Relaxed structures: amorphous SiO2/HfO2 with an oxide layer of 50% In and 50% Mg

Each slab has the added oxide between SiO2 below and HfO2 above. Learned potentials melted, quenched and relaxed it. DFT then relaxed only its middle, for up to 12 steps.

A slab (Hf24In4Mg4O106Si24), relaxed in r2SCAN:
162
Lattice="10.5 0 0 0 10.5 0 0 0 29" pbc="T T F"
O 4.816 9.271 5.477
O 5.303 1.534 5.604
O 2.946 6.941 5.7
O 7.318 10.379 5.688
O 1.127 8.597 5.791
O 5.71 4.229 5.904
Si 5.718 0.02 6.051
O 1.994 0.681 6.121
O 5.503 6.865 6.185
Si 4.252 7.87 6.193
O 0.053 6.23 6.268
O 7.854 5.862 6.403
Si 1.434 7.113 6.386
O 9.991 10.393 6.394
Si 5.011 2.874 6.486
O 3.381 3.003 6.452
O 0.699 2.908 6.561
Si 1.025 9.971 6.62
Si 8.499 0.38 6.7
O 8.59 2.023 6.678
Si 6.28 5.552 6.692
Si 2.096 2.129 6.877
Si 9.253 5.872 7.236
Si 9.8 2.844 7.408
O 5.594 0.103 7.674
O 3.852 8.416 7.66
O 9.397 4.352 7.774
O 5.571 2.79 8.03
O 1.685 7.072 8.006
O 1.512 9.627 8.15
O 8.112 10.235 8.144
O 6.005 5.307 8.293
O 2.183 1.842 8.481
O 9.069 6.907 8.499
Si 2.499 8.381 8.542
O 10.091 1.973 8.745
Si 6.66 10.375 8.856
Si 5.738 3.947 9.169
Si 1.05 1.971 9.592
O 9.88 9.09 9.644
O 6.297 9.004 9.653
O 4.284 3.934 9.945
O 6.623 1.062 9.951
Si 9.471 7.529 9.951
O 7.046 3.806 10.107
O 2.637 8.312 10.145
O 1.01 0.608 10.542
O 1.61 3.206 10.466
Si 10.136 10.21 10.752
O 8.147 7.698 10.926
O 9.033 0.856 10.951
O 0.048 6.857 10.96
Si 3.126 3.606 11.085
Si 6.747 8.53 11.139
Si 7.48 0.872 11.309
Mg 2.09 6.728 11.255
Si 7.073 3.841 11.72
O 2.781 4.945 11.943
O 3.523 2.335 12.05
O 5.702 7.741 12.039
O 7.07 9.951 11.958
O 10.413 9.454 12.141
O 7.2 2.191 12.216
O 5.684 4.235 12.343
O 8.302 4.659 12.335
In 1.972 9.849 12.454
Mg 9.826 7.674 12.749
O 2.347 7.863 12.909
In 5.207 2.427 13.269
O 8.211 7.011 13.609
Si 8.27 5.385 13.822
Mg 2.842 4.432 13.921
In 6.19 7.471 14.001
O 1.21 0.464 14.06
O 9.664 5.001 14.47
Si 1.912 7.544 14.523
O 0.364 8.158 14.489
O 8.257 10.054 14.564
O 6.978 5.062 14.69
O 1.894 5.941 14.712
O 5.891 1.147 14.761
O 4.466 3.602 14.772
O 1.517 3.202 14.875
Si 1.376 1.624 15.267
O 5.893 9.119 15.305
O 5.001 6.63 15.433
O 2.892 8.413 15.427
Hf 10.073 9.873 15.361
Si 6.868 10.442 15.358
O 10.372 1.35 15.911
Hf 0.375 4.716 15.946
O 2.61 1.159 16.16
Hf 5.638 4.887 16.25
In 4.415 2.108 16.316
O 7.44 0.443 16.796
Hf 4.407 8.138 16.758
O 6.771 3.357 16.942
Mg 8.656 2.191 17.13
O 3.952 4.072 17.123
O 0.38 6.202 17.148
O 10.114 9.326 17.183
O 9.846 3.813 17.341
O 4.953 1.054 17.922
O 3.563 6.63 17.883
O 6.429 5.738 17.978
O 6.198 8.649 17.957
O 3.309 9.191 18.067
Hf 6.673 0.173 18.798
O 2.675 2.334 18.83
O 7.657 1.95 18.921
Hf 3.203 4.163 18.937
Hf 6.869 3.753 18.973
Hf 10.207 5.644 18.955
Hf 3.25 0.489 19.122
O 8.871 7.249 19.068
Hf 10.154 8.865 19.105
Hf 6.699 7.239 19.297
O 0.99 7.322 19.407
Hf 2.989 7.721 19.453
O 1.407 4.716 19.639
O 8.357 9.756 19.636
O 5.022 4.156 19.729
O 8.451 4.669 19.672
O 1.515 9.858 19.689
O 4.96 10.156 19.826
O 4.904 7.402 20.011
O 3.191 0.768 21.316
O 6.687 0.764 21.318
O 10.191 0.763 21.322
O 3.193 6.018 21.324
O 6.689 6.014 21.327
O 10.188 6.014 21.327
O 3.185 3.491 21.519
O 6.687 3.49 21.518
O 10.191 3.487 21.518
O 3.187 8.742 21.522
O 6.689 8.737 21.517
O 10.188 8.738 21.513
Hf 1.438 4.603 21.811
Hf 4.937 4.604 21.812
Hf 8.44 4.604 21.809
Hf 1.437 9.854 21.803
Hf 4.94 9.852 21.804
Hf 8.438 9.853 21.803
Hf 3.188 2.015 22.904
Hf 6.686 2.017 22.902
Hf 10.189 2.018 22.905
Hf 3.188 7.268 22.908
Hf 6.689 7.266 22.909
Hf 10.189 7.27 22.906
O 1.446 0.722 23.277
O 4.94 0.722 23.276
O 8.431 0.725 23.274
O 1.436 3.162 23.337
O 4.934 3.162 23.332
O 8.44 3.164 23.329
O 1.444 5.974 23.28
O 4.939 5.971 23.286
O 8.44 5.974 23.282
O 1.434 8.415 23.331
O 4.94 8.412 23.33
O 8.439 8.415 23.33

A slab (Hf24In4Mg4O106Si24), relaxed in r2SCAN:
162
Lattice="10.5 0 0 0 10.5 0 0 0 28" pbc="T T F"
O 3.835 1.949 5.093
O 5.42 7.312 5.092
O 4.566 9.791 5.176
O 4.214 4.76 5.34
O 7.179 9.641 5.254
O 2.009 0.063 5.527
O 2.869 7.014 5.631
O 0.617 8.298 5.584
O 9.753 10.49 5.585
Si 3.579 0.453 5.737
O 0.619 5.64 5.72
Si 5.799 8.831 5.658
Si 4.319 6.324 5.836
O 7.817 1.751 5.943
Si 3.627 3.347 5.939
Si 8.202 0.136 6.066
O 2.006 3.444 6.117
Si 0.658 9.84 6.082
O 9.778 3.491 6.227
Si 1.352 7.005 6.18
Si 0.667 4.243 6.55
Si 8.435 2.931 6.927
O 3.978 0.544 7.314
O 4.425 3.103 7.335
O 5.976 8.555 7.251
O 4.625 6.351 7.438
O 7.401 4.099 7.45
O 0.725 9.852 7.69
O 8.092 10.269 7.66
O 1.272 7.04 7.813
O 0.771 4.534 8.148
Si 4.677 1.736 8.173
O 9.276 6.047 8.191
O 8.822 2.155 8.294
Si 5.634 7.336 8.264
O 6.238 1.427 8.497
Si 7.931 5.21 8.546
Si 7.788 0.97 8.709
Si 0.33 6.033 8.657
O 6.863 6.361 8.714
O 1.316 1.7 8.799
Si 1.337 0.133 8.995
O 2.84 10.069 9.423
O 4.875 7.984 9.507
O 3.934 1.809 9.651
Mg 2.175 2.987 9.856
O 8.191 4.389 9.906
O 7.822 0.427 10.219
O 0.536 6.308 10.212
O 0.511 10.253 10.393
Si 3.715 0.298 10.615
Si 4.295 7.832 11.008
O 2.074 4.385 11.105
O 3.051 6.827 11.065
O 5.293 0.606 11.334
Si 1.726 5.914 11.296
Si 7.807 3.958 11.399
Si 6.903 0.928 11.472
O 7.068 2.548 11.511
O 3.834 9.286 11.556
O 2.582 0.843 11.767
O 5.573 7.358 11.845
Si 0.983 0.277 11.855
O 6.899 5.099 12.024
O 0.193 1.677 12.175
O 9.233 3.912 12.24
O 1.06 6.442 12.718
O 7.561 0.245 12.775
Si 6.565 6.516 12.752
O 8.032 7.256 12.941
O 0.615 9.651 12.975
Si 10.076 2.795 13.137
Mg 4.327 0.007 13.2
Mg 8.988 9.166 13.325
In 9.689 6.002 13.485
O 0.721 3.813 13.756
O 5.81 6.093 14.116
O 5.659 9.416 14.157
O 5.158 1.562 14.275
O 9.227 2.149 14.333
In 1.586 8.067 14.292
O 3.533 7.424 14.444
O 10.062 7.734 14.699
Hf 6.854 0.508 14.809
O 8.792 4.81 14.886
O 3.213 10.369 14.999
O 3.011 3.626 15.133
Si 1.481 4.17 15.143
O 8.441 9.786 15.091
O 1.675 5.723 15.548
Hf 3.744 1.786 15.728
In 7.03 5.577 15.657
Hf 3.952 5.751 15.71
Hf 4.487 8.861 15.688
Hf 9.001 3.116 16.133
O 7.25 2.154 16.262
O 0.576 3.513 16.308
O 5.467 4.42 16.336
Hf 9.183 8.544 16.443
O 2.016 8.197 16.472
O 5.979 10.201 16.457
O 5.103 7.143 16.573
O 7.675 7.161 16.77
O 2.109 1.427 16.921
O 0.06 9.796 17.169
O 4.588 2.193 17.422
O 8.186 4.494 17.425
O 3.314 5.78 17.639
Hf 2.028 9.843 17.732
O 9.912 6.867 17.795
O 4.041 9.522 17.784
O 9.64 2.14 17.85
Hf 6.239 3.064 17.864
Hf 1.45 6.548 17.851
O 8.083 9.523 17.968
Hf 1.039 2.71 18.186
Hf 6.039 9.846 18.402
Hf 8.091 6.269 18.502
Mg 4.953 6.443 18.586
In 9.491 0.243 18.759
O 1.176 4.632 18.835
O 6.625 1.218 18.945
O 6.363 4.917 18.948
O 6.449 7.853 18.999
O 1.602 8.19 18.976
O 1.144 0.877 19.065
O 5.074 2.894 20.61
O 10.328 2.879 20.611
O 5.077 6.384 20.61
O 10.332 6.382 20.612
O 5.075 9.882 20.603
O 10.325 9.887 20.606
O 2.352 2.888 20.809
O 7.602 2.888 20.805
O 2.355 6.386 20.806
O 7.607 6.382 20.799
O 2.352 9.887 20.798
O 7.599 9.884 20.809
Hf 1.237 1.136 21.092
Hf 6.49 1.136 21.091
Hf 1.239 4.637 21.097
Hf 6.486 4.637 21.095
Hf 1.24 8.137 21.09
Hf 6.488 8.131 21.091
Hf 3.823 2.888 22.196
Hf 9.073 2.883 22.193
Hf 3.825 6.387 22.195
Hf 9.072 6.382 22.193
Hf 3.823 9.886 22.186
Hf 9.075 9.883 22.191
O 2.676 1.135 22.617
O 5.116 1.138 22.558
O 7.926 1.137 22.619
O 10.366 1.131 22.565
O 2.676 4.64 22.626
O 5.117 4.639 22.57
O 7.925 4.637 22.621
O 10.366 4.632 22.567
O 2.676 8.14 22.616
O 5.117 8.137 22.562
O 7.926 8.129 22.619
O 10.367 8.139 22.559

A slab (Hf24In4Mg4O106Si24), relaxed in r2SCAN:
162
Lattice="10.5 0 0 0 10.5 0 0 0 29" pbc="T T F"
O 3.696 0.195 5.486
O 1.957 2.213 5.523
O 0.95 10.071 5.572
O 6.264 9.827 5.686
Si 2.177 0.62 5.946
O 9.173 5.46 5.949
O 7.103 7.134 5.859
O 8.821 9.131 5.869
O 6.562 4.452 5.954
O 1.336 4.87 6.04
O 0.394 7.495 6.2
Si 5.102 0.3 6.342
O 3.919 3.954 6.298
Si 7.304 8.705 6.314
Si 2.313 3.588 6.389
Si 7.601 5.665 6.396
Si 10.387 9.056 6.356
O 5.554 1.892 6.462
Si 0.138 5.901 6.55
Si 5.445 3.518 6.756
O 2.238 0.575 7.554
O 4.855 10.169 7.826
O 2.057 3.175 7.937
O 6.982 8.707 7.927
O 10.259 9.547 7.899
O 7.612 5.646 8.018
O 0.058 5.784 8.165
O 5.776 3.847 8.346
Si 1.889 1.726 8.621
O 4.657 7.613 8.731
Si 5.565 8.991 8.692
O 0.335 1.472 9.018
Si 6.919 4.729 9.15
Si 10.296 10.442 9.228
O 2.107 6.757 9.478
Si 0.808 5.801 9.626
O 7.884 3.591 9.8
Si 3.739 6.776 9.83
O 2.852 1.805 9.879
O 4.088 5.248 10.035
O 8.875 10.464 10.037
O 5.848 9.515 10.16
Mg 3.365 3.572 10.3
O 1.225 4.271 10.269
O 6.616 5.755 10.361
O 0.828 9.932 10.417
O 6.237 1.639 10.569
O 10.289 6.357 10.789
Si 7.314 2.749 11.058
Si 5.87 0.18 11.242
O 3.994 7.655 11.181
Si 8.601 0.353 11.595
O 0.723 1.842 11.714
O 8.536 1.965 11.744
Si 0.93 3.453 11.694
Si 0.874 0.223 11.838
Si 6.708 5.428 11.946
O 4.559 0.37 12.089
O 6.608 3.797 12.081
O 7.21 10.273 12.148
Si 9.782 5.863 12.266
O 10.234 4.287 12.395
O 8.169 5.939 12.447
O 2.365 3.588 12.476
O 9.853 10.353 12.554
Si 4.337 7.25 12.704
O 5.544 6.144 12.776
O 1.94 10.065 12.829
O 2.967 6.752 13.373
O 10.39 6.801 13.46
O 4.942 8.535 13.52
In 1.587 8.125 13.832
Hf 3.92 10.478 13.917
Si 2.525 3.168 14.099
O 3.514 1.9 14.214
O 1.009 2.832 14.657
O 8.203 1.634 14.833
O 3.17 4.398 14.854
O 8.034 8.517 14.895
In 9.112 10.255 14.882
O 6.189 4.318 14.954
O 5.59 0.118 15.098
O 9.011 4.702 15.062
O 2.825 9.31 15.145
O 0.187 8.856 15.286
In 9.389 6.971 15.413
In 6.068 8.37 15.376
Hf 6.193 1.97 15.649
Hf 9.779 2.785 15.632
Si 7.526 4.729 15.745
Hf 4.468 4.942 16.231
O 4.848 6.991 16.331
O 7.43 6.217 16.352
O 10.158 0.808 16.451
O 7.649 3.387 16.703
O 4.931 2.954 16.755
Hf 1.549 9.689 16.767
O 2.693 0.783 17.058
O 10.183 6.646 17.237
O 6.608 1.191 17.473
O 10.263 3.164 17.49
O 2.912 5.01 17.496
O 2.527 8.157 17.606
Mg 4.421 8.493 17.791
O 6.446 8.646 17.75
Mg 1.587 3.642 18.017
O 5.586 4.962 18.068
Hf 6.562 3.239 18.503
Hf 9.99 1.27 18.616
Hf 6.598 6.592 18.589
O 0.728 10.106 18.564
Hf 2.554 6.466 18.839
O 8.64 10.173 18.799
Hf 3.287 1.061 18.896
O 7.918 4.892 18.925
Hf 9.787 5.718 18.934
Hf 6.673 10.353 18.89
O 4.576 10.08 18.976
Mg 9.922 8.738 19.086
O 1.103 4.985 19.247
O 1.38 2.091 19.276
O 4.761 2.36 19.342
O 4.629 7.188 19.276
O 8.395 7.41 19.345
O 8.184 2.211 19.351
O 0.896 7.468 19.445
O 2.938 0.936 20.972
O 6.443 0.936 20.972
O 9.941 0.935 20.973
O 2.946 6.187 20.972
O 6.447 6.186 20.968
O 9.943 6.185 20.971
O 2.947 3.463 21.172
O 6.448 3.465 21.169
O 9.946 3.464 21.17
O 2.946 8.715 21.166
O 6.444 8.714 21.163
O 9.946 8.713 21.166
Hf 1.195 2.352 21.458
Hf 4.698 2.353 21.456
Hf 8.196 2.351 21.458
Hf 1.196 7.603 21.453
Hf 4.695 7.602 21.452
Hf 8.195 7.602 21.451
Hf 2.947 4.938 22.558
Hf 6.448 4.941 22.556
Hf 9.946 4.938 22.558
Hf 2.944 10.189 22.556
Hf 6.444 10.186 22.555
Hf 9.944 10.188 22.556
O 1.193 0.983 22.93
O 4.692 0.984 22.928
O 8.194 0.984 22.933
O 1.196 6.233 22.927
O 4.698 6.234 22.925
O 8.195 6.237 22.929
O 1.195 3.791 22.986
O 4.699 3.794 22.983
O 8.197 3.795 22.983
O 1.194 9.043 22.979
O 4.695 9.042 22.979
O 8.193 9.043 22.976

A slab (Hf24In4Mg4O106Si24), relaxed in r2SCAN:
162
Lattice="10.5 0 0 0 10.5 0 0 0 28" pbc="T T F"
O 6.327 1.685 5.136
O 8.274 3.358 5.055
O 5.627 4.313 5.371
O 10.084 5.055 5.464
O 4.597 10.316 5.496
O 1.891 0.118 5.595
Si 6.782 3.162 5.627
O 0.167 2.249 5.77
Si 9.652 3.538 5.911
O 1.067 7.062 5.917
O 9.02 7.674 5.937
O 9.786 10.264 5.896
O 7.184 9.766 5.999
Si 5.993 0.391 6.064
O 3.271 8.268 6.136
O 3.303 5.57 6.212
Si 3.222 9.884 6.217
Si 0.534 0.724 6.299
Si 10.114 6.482 6.275
Si 8.67 9.215 6.427
Si 4.653 4.762 6.636
Si 2.508 6.942 6.629
O 6.888 3.154 7.255
O 4.352 3.371 7.473
O 9.363 3.619 7.494
O 5.704 0.952 7.588
O 5.41 5.811 7.602
O 3.261 10.345 7.769
O 0.81 0.624 7.928
O 9.987 6.098 7.867
O 8.748 9.251 8.049
Si 5.638 2.513 8.061
O 2.224 7.022 8.221
Si 9.175 4.836 8.533
O 6.569 7.898 8.546
Si 2.168 0.381 8.818
O 7.698 5.417 8.797
Si 6.348 6.304 8.802
Si 7.671 9.003 9.259
O 5.762 2.397 9.648
O 1.732 9.417 9.625
Si 2.217 7.784 9.719
O 2.633 1.512 9.819
O 6.777 10.299 9.789
O 9.667 4.257 9.947
O 8.226 1.899 10.205
O 5.654 5.924 10.193
O 3.76 7.749 10.304
Si 6.725 1.299 10.41
O 8.656 8.626 10.478
O 0.275 2.082 10.717
Si 9.372 2.903 10.783
O 1.312 7.153 10.897
Si 1.782 1.782 11.198
Si 4.641 6.696 11.167
In 10.242 9.638 11.31
O 3.663 5.531 11.769
O 6.056 1.345 11.905
O 2.557 3.014 11.874
O 1.644 0.384 11.992
O 8.943 3.267 12.264
O 5.574 7.37 12.285
Si 3.313 4.21 12.653
O 9.25 0.376 12.763
Hf 1.409 6.923 13.04
O 0.085 8.439 12.968
O 4.773 3.538 13.165
Si 5.316 1.877 13.261
O 2.791 8.115 13.527
O 7.823 8.255 13.607
O 2.305 4.835 13.727
Si 6.336 7.662 13.689
In 2.545 10.12 13.735
O 4.053 1.056 13.772
Hf 8.842 2.077 13.858
O 6.56 2.161 14.291
Mg 6.298 4.393 14.347
O 5.42 8.888 14.345
Hf 9.328 9.358 14.359
O 6.303 6.339 14.648
O 8.181 4.094 14.706
O 0.046 2.644 14.762
O 0.482 6.413 14.788
O 0.774 10.433 14.766
O 8.635 0.539 15.268
Mg 1.158 4.361 15.303
Si 5.663 9.257 15.877
Hf 0.419 1.217 16.238
Si 8.62 4.059 16.232
O 9.774 8.639 16.228
Mg 6.881 1.453 16.3
O 5.297 0.273 16.352
O 7.13 8.77 16.392
Mg 6.986 6.712 16.646
O 8.598 2.519 16.73
O 10.03 4.742 16.673
Hf 0.285 6.921 16.739
O 2.139 5.481 16.789
O 2.149 0.339 16.938
O 1.816 2.828 16.876
O 5.273 2.912 16.931
O 4.722 8.456 16.922
O 1.897 8.013 17.079
O 7.603 4.84 17.229
Hf 3.642 1.701 17.337
O 5.328 5.892 17.354
Hf 3.534 6.87 17.612
O 8.784 6.949 17.763
O 9.995 0.399 17.889
Hf 8.723 9.088 18.061
O 7.246 0.314 18.219
Hf 5.331 4.24 18.467
Hf 1.81 4.319 18.468
In 1.79 9.539 18.541
Hf 5.448 9.647 18.614
In 8.669 1.8 18.72
O 0.446 5.873 18.748
O 4.002 0.487 18.79
Hf 9.134 5.182 18.776
O 3.546 3.047 18.932
O 3.472 5.462 18.987
O 10.468 8.558 19.042
O 10.343 3.305 19.056
O 3.639 8.345 19.111
O 7.003 8.369 19.111
O 7.101 3.273 19.158
O 1.805 4.421 20.721
O 5.306 4.426 20.723
O 8.797 4.426 20.724
O 1.804 9.67 20.717
O 5.306 9.674 20.718
O 8.796 9.675 20.718
O 1.808 1.895 20.912
O 5.309 1.897 20.918
O 8.807 1.899 20.916
O 1.807 7.144 20.914
O 5.307 7.147 20.918
O 8.806 7.147 20.916
Hf 0.058 3.01 21.204
Hf 3.558 3.011 21.203
Hf 7.057 3.015 21.207
Hf 0.058 8.259 21.2
Hf 3.559 8.26 21.201
Hf 7.057 8.264 21.204
Hf 1.808 0.423 22.299
Hf 5.308 0.424 22.303
Hf 8.806 0.425 22.302
Hf 1.807 5.674 22.304
Hf 5.308 5.675 22.308
Hf 8.806 5.676 22.307
O 0.059 1.571 22.729
O 3.557 1.57 22.73
O 7.058 1.572 22.73
O 0.056 4.38 22.675
O 3.557 4.38 22.677
O 7.055 4.382 22.685
O 0.058 6.822 22.73
O 3.557 6.822 22.731
O 7.059 6.823 22.732
O 0.055 9.629 22.669
O 3.557 9.629 22.672
O 7.056 9.631 22.68

A slab (Hf24In4Mg4O106Si24), relaxed in r2SCAN:
162
Lattice="10.5 0 0 0 10.5 0 0 0 29" pbc="T T F"
O 10.432 10.447 5.224
O 2.629 0.649 5.325
O 0.204 5.222 5.322
O 7.85 9.579 5.347
O 2.8 4.302 5.442
O 0.784 2.546 5.502
O 8.093 5.905 5.513
O 5.471 4.987 5.554
O 6.049 7.687 5.706
O 9.876 7.841 5.676
O 5.212 10.276 5.721
Si 1.084 0.961 5.806
Si 1.238 4.073 5.903
Si 9.383 9.387 5.917
O 4.524 2.376 6.037
Si 6.55 6.152 6.02
Si 9.622 6.257 6.022
Si 4.257 4.004 6.137
Si 6.425 9.243 6.105
Si 4.026 0.804 6.193
O 1.032 0.646 7.393
O 1.184 4.244 7.515
O 9.28 9.691 7.522
O 6.723 6.075 7.614
O 9.85 6.064 7.641
O 3.598 0.367 7.727
O 4.113 4.438 7.694
O 6.734 9.429 7.707
Si 2.177 0.593 8.515
Si 0.467 5.274 8.535
Si 8.024 10.09 8.471
O 7.815 1.216 8.561
O 2.253 2.185 8.836
O 5.628 2.714 8.841
Si 4.617 3.97 9.146
Si 6.459 6.307 9.164
O 1.321 6.496 9.217
O 5.647 7.683 9.411
Si 6.838 1.957 9.662
O 0.555 4.173 9.792
O 5.538 5.116 9.779
O 8.117 9.379 9.871
O 1.773 10.416 9.912
Si 1.858 3.19 10.004
O 7.765 6.286 10.133
O 3.333 3.902 10.2
O 7.76 2.965 10.58
O 3.474 7.197 10.621
O 6.072 0.991 10.702
Si 1.901 6.913 10.662
Si 4.944 7.826 10.858
Si 1.07 0.596 11.242
O 1.121 8.254 11.214
O 1.452 2.191 11.264
O 4.78 9.335 11.378
O 10.042 0.322 11.508
Si 7.46 6.431 11.746
In 8.632 9.355 11.796
O 1.635 5.86 11.868
O 5.902 6.99 11.908
Si 5.678 0.071 11.985
Si 8.175 3.467 12.061
O 9.799 3.611 12.228
O 7.528 4.924 12.395
O 8.512 7.406 12.448
O 1.85 10.433 12.582
Si 1.535 8.828 12.66
O 6.961 10.039 12.779
O 4.664 0.841 13.001
O 7.586 2.416 13.188
O 2.208 3.671 13.227
O 2.769 7.921 13.218
Si 0.492 3.474 13.308
Hf 2.214 5.736 13.722
O 0.294 8.628 13.69
In 3.751 2.331 13.877
O 0.162 2.11 14.1
O 0.373 4.821 14.285
O 4.078 6.001 14.555
Si 7.079 2.558 14.722
O 5.51 3.152 14.73
In 3.659 8.074 15.037
Hf 0.936 0.79 15.289
O 7.994 3.709 15.439
O 2.462 2.25 15.535
O 1.79 6.851 15.502
O 2.257 9.802 15.487
Mg 5.16 4.837 15.64
Hf 0.18 8.148 15.592
Mg 9.571 4.851 15.723
O 7.121 1.344 15.85
O 9.87 10.037 15.918
O 9.28 6.861 16.179
O 4.193 8.669 16.91
O 3.805 4.471 17.12
In 7.995 10.359 17.105
O 6.312 5.318 17.155
O 1.166 1.098 17.327
Mg 7.689 3.098 17.32
O 1.16 4.591 17.281
Mg 2.476 6.217 17.439
O 1.249 8.367 17.411
O 7.017 8.395 17.431
O 3.79 1.241 17.512
Hf 2.542 2.962 17.52
Hf 2.734 9.975 17.638
O 8.919 4.619 17.742
Hf 7.832 6.51 17.695
O 8.834 1.697 18.037
O 6.196 2.952 18.584
O 4.127 6.622 18.634
Hf 5.316 8.278 18.715
O 9.368 9.74 18.699
Hf 5.086 4.793 18.822
Hf 10.412 1.072 18.911
Hf 0.027 4.868 18.887
Hf 0.108 8.242 19.012
Hf 5.049 1.404 19.083
O 9.331 6.713 19.09
O 4.054 9.844 19.144
O 0.977 2.929 19.291
O 3.717 3.089 19.321
O 1.355 6.442 19.276
O 6.545 10.365 19.303
O 6.669 6.526 19.433
O 1.377 10.007 19.394
O 5.401 8.313 20.847
O 5.345 4.927 20.95
O 0.08 1.148 21.011
O 0.169 4.781 20.985
O 5.47 1.329 21.137
O 2.735 4.832 21.14
O 0.19 8.254 21.072
O 2.658 8.294 21.08
O 2.675 1.176 21.226
Hf 1.835 3.04 21.367
O 7.93 4.533 21.429
Hf 1.629 6.495 21.386
Hf 1.547 9.991 21.45
Hf 6.662 9.989 21.373
Hf 6.871 6.359 21.557
O 7.906 8.385 21.6
O 7.981 0.901 22.025
Hf 6.782 2.838 22.515
Hf 4.145 8.267 22.494
Hf 9.509 4.718 22.613
Hf 4.265 4.968 22.648
Hf 4.197 1.081 22.747
Hf 9.742 1.381 22.746
Hf 9.567 8.06 22.651
O 3.421 3.045 22.818
O 0.506 3.044 22.893
O 5.494 6.797 22.931
O 5.44 9.804 22.943
O 0.315 6.471 22.955
O 3.002 6.585 22.984
O 8.375 6.411 23.074
O 2.891 9.928 23.056
O 10.414 9.955 23.099
O 5.953 4.324 23.435
O 8.593 2.99 23.455
O 5.723 1.771 23.755

A slab (Hf24In4Mg4O106Si24), relaxed in r2SCAN:
162
Lattice="10.5 0 0 0 10.5 0 0 0 29" pbc="T T F"
O 8.019 7.15 5.466
O 6.321 9.27 5.571
O 5.318 6.712 5.718
O 8.17 0.663 5.921
O 4.869 4.063 5.859
Si 6.573 7.713 6.044
O 5.598 1.404 6.093
O 0.346 6.641 6.113
O 3.066 2.214 6.271
Si 6.651 0.181 6.358
O 2.818 5.676 6.364
O 0.367 1.914 6.509
Si 4.449 5.534 6.458
Si 9.285 6.987 6.505
Si 4.62 2.615 6.591
O 8.524 3.012 6.69
Si 9.27 1.555 6.786
O 1.88 10.378 6.836
Si 1.857 1.486 7.068
Si 1.638 6.504 7.115
O 9.398 8.479 7.157
O 8.886 5.684 7.387
O 2.342 7.92 7.435
O 6.735 7.722 7.664
Si 8.494 4.187 7.803
O 6.513 10.289 7.956
O 9.37 0.597 8.11
O 4.791 5.529 8.054
Si 1.972 9.331 8.07
O 4.869 2.918 8.193
Si 9.541 9.507 8.413
O 7.057 4.287 8.503
O 1.124 5.967 8.582
O 2.27 1.735 8.656
O 9.59 3.572 8.831
Si 5.484 4.293 8.848
Si 6.81 8.898 8.774
O 0.569 9.319 8.906
O 3.149 9.835 9.062
O 8.313 9.027 9.395
Si 2.886 0.756 9.797
O 5.605 8.731 9.823
Si 1.174 5.868 10.205
O 4.343 1.186 10.368
Si 9.797 3.644 10.445
O 5.36 4.677 10.4
O 10.313 5.163 10.721
O 2.385 4.944 10.85
O 1.333 7.368 10.833
O 1.867 0.523 11.017
O 0.338 2.575 11.051
O 8.374 3.408 11.127
Si 5.163 8.51 11.351
Si 5.633 5.569 11.723
O 5.995 7.152 11.709
O 9.686 0.242 11.796
Si 0.53 1.119 11.782
Si 5.127 1.054 11.76
O 3.606 8.252 11.754
O 6.35 2.074 11.856
O 5.601 9.97 12.072
Si 2.112 7.683 12.23
Si 7.387 3.239 12.371
Si 2.794 4.965 12.448
O 6.781 4.796 12.555
O 4.318 5.46 12.601
O 4.075 1.394 12.941
O 2.011 6.256 13.042
O 2.669 3.589 13.263
O 0.975 1.069 13.358
O 1.49 8.661 13.351
O 7.957 2.993 13.803
In 9.554 10.283 13.847
Si 3.807 2.669 14.044
In 2.542 10.388 13.978
O 7.927 9.002 14.074
Mg 6.253 9.896 14.236
O 5.12 3.441 14.398
O 4.413 9.454 14.644
Mg 6.41 4.888 14.661
O 3.192 1.712 15.192
O 9.129 1.063 15.402
O 6.388 6.723 15.402
In 7.482 2.283 15.703
O 10.13 6.613 15.671
In 8.303 7.686 15.683
Hf 1.242 7.773 15.67
O 10.299 9.306 15.663
O 6.136 0.631 15.784
O 2.976 6.659 15.801
Mg 4.708 7.706 15.835
O 2.315 9.622 16.036
Hf 3.982 0.202 16.399
O 7.075 4.185 16.372
Hf 9.866 0.213 17.133
O 8.037 9.284 17.329
O 0.897 1.45 17.421
O 5.047 9.275 17.354
O 8.207 6.603 17.643
O 1.303 7.301 17.643
O 8.168 1.485 17.698
Hf 2.961 5.802 17.698
O 4.838 6.857 17.674
O 4.799 1.403 17.805
O 1.512 4.487 17.837
Hf 6.392 5.463 17.817
Mg 10.181 5.703 17.785
O 4.423 4.372 17.943
Hf 6.562 0.114 17.98
O 9.673 3.948 18.598
O 10.146 9.333 18.741
Hf 1.023 2.761 18.846
O 6.646 3.937 19.107
Hf 8.298 8.008 19.097
O 3.004 9.229 19.142
Hf 4.802 2.819 19.186
Hf 4.723 8.194 19.224
Hf 8.307 2.775 19.314
Hf 1.256 8.332 19.392
O 6.541 9.177 19.42
O 6.493 1.44 19.625
O 2.902 2.313 19.565
O 3.011 6.683 19.571
O 6.547 6.669 19.582
O 10.015 6.879 19.611
O 9.977 1.589 19.651
O 1.245 4.946 21.206
O 4.74 4.947 21.208
O 8.25 4.949 21.208
O 1.24 10.197 21.2
O 4.75 10.198 21.201
O 8.245 10.199 21.201
O 1.249 2.225 21.389
O 4.743 2.226 21.394
O 8.246 2.225 21.394
O 1.246 7.471 21.398
O 4.745 7.473 21.396
O 8.243 7.474 21.396
Hf 2.995 1.107 21.679
Hf 6.495 1.108 21.682
Hf 9.997 1.106 21.681
Hf 2.995 6.354 21.691
Hf 6.494 6.357 21.688
Hf 9.994 6.355 21.691
Hf 1.248 3.69 22.787
Hf 4.744 3.69 22.789
Hf 8.248 3.69 22.787
Hf 1.245 8.941 22.785
Hf 4.746 8.942 22.785
Hf 8.245 8.945 22.785
O 2.993 10.231 23.147
O 2.995 2.537 23.214
O 6.495 2.543 23.21
O 9.999 2.541 23.207
O 2.991 4.981 23.164
O 6.495 4.984 23.159
O 9.999 4.983 23.165
O 2.997 7.791 23.217
O 6.494 7.794 23.214
O 9.993 7.793 23.213
O 6.497 10.237 23.157
O 9.994 10.235 23.156
